Relaxed structures: P63mc InN(10-10) on Cmcm InVO4(011)

3 cells of InN(10-10) on 1 of InVO4(011), with [0001] along [100]; the film is strained by +1.0% and +0.5% in the plane and −0.7% along its normal. The learned potential PET-MAD placed the film on the substrate, for up to three pairs of terminations. DFT then relaxed up to 6 Å on each side of the interface, with the rest of the substrate held and the rest of the film rigid, and the same atoms of each slab alone.

The strained slab of P63mc InN(10-10) alone (48 In and 48 N atoms), relaxed in r2SCAN+rVV10:
96
Lattice="5.7511 0 0 0 10.7321 0 0 0 35.84" pbc="T T F"
N 2.626 1.538 6.793
N 2.626 5.115 6.793
N 2.626 8.693 6.793
In 4.652 1.538 7.045
In 4.652 5.116 7.045
In 4.652 8.693 7.045
In 1.958 3.327 7.686
In 1.958 6.904 7.686
In 1.958 10.481 7.686
N 5.545 3.327 7.765
N 5.545 6.904 7.765
N 5.545 10.482 7.765
N 2.642 3.328 9.809
N 2.642 6.905 9.809
N 2.642 10.483 9.809
In 4.804 3.328 9.857
In 4.803 6.905 9.857
In 4.803 10.482 9.857
In 1.962 1.54 10.794
N 5.534 1.539 10.803
In 1.962 5.117 10.794
N 5.534 5.117 10.803
In 1.962 8.695 10.794
N 5.534 8.694 10.803
In 4.821 1.54 12.847
In 4.821 5.117 12.847
In 4.821 8.695 12.847
N 2.645 1.542 12.855
N 2.645 5.119 12.855
N 2.645 8.697 12.855
N 5.52 3.33 13.847
N 5.52 6.908 13.847
N 5.52 10.485 13.847
In 1.946 3.329 13.857
In 1.946 6.907 13.857
In 1.946 10.484 13.857
N 2.645 3.331 15.9
In 4.821 3.329 15.892
N 2.645 6.908 15.9
In 4.821 6.906 15.892
N 2.645 10.485 15.9
In 4.821 10.483 15.892
In 1.946 1.541 16.902
N 5.52 1.542 16.893
In 1.946 5.118 16.902
N 5.52 5.119 16.893
In 1.946 8.695 16.902
N 5.52 8.696 16.893
N 2.645 1.542 18.946
In 4.821 1.54 18.938
N 2.645 5.119 18.946
In 4.821 5.117 18.938
N 2.645 8.697 18.946
In 4.821 8.695 18.938
In 1.946 3.329 19.948
N 5.52 3.33 19.938
In 1.946 6.907 19.948
N 5.52 6.908 19.938
In 1.946 10.484 19.948
N 5.52 10.485 19.938
N 2.645 3.331 21.991
In 4.821 3.329 21.983
N 2.645 6.908 21.991
In 4.821 6.906 21.983
N 2.645 10.485 21.991
In 4.821 10.483 21.983
In 1.946 1.541 22.993
N 5.52 1.542 22.984
In 1.946 5.118 22.993
N 5.52 5.119 22.984
In 1.946 8.695 22.993
N 5.52 8.696 22.984
N 2.658 1.54 25.039
In 4.839 1.538 25.041
N 2.658 5.117 25.039
In 4.839 5.116 25.041
N 2.658 8.694 25.039
In 4.839 8.693 25.041
In 1.929 3.328 25.974
N 5.518 3.328 26.031
In 1.929 6.905 25.974
N 5.518 6.905 26.031
In 1.929 10.483 25.974
N 5.518 10.482 26.031
N 2.674 3.327 28.078
N 2.674 6.904 28.078
N 2.674 10.482 28.078
In 4.84 3.326 28.151
In 4.84 6.903 28.151
In 4.84 10.48 28.151
In 1.777 1.538 28.775
In 1.777 5.116 28.775
In 1.777 8.693 28.775
N 5.511 1.537 29.045
N 5.511 5.114 29.045
N 5.511 8.691 29.045
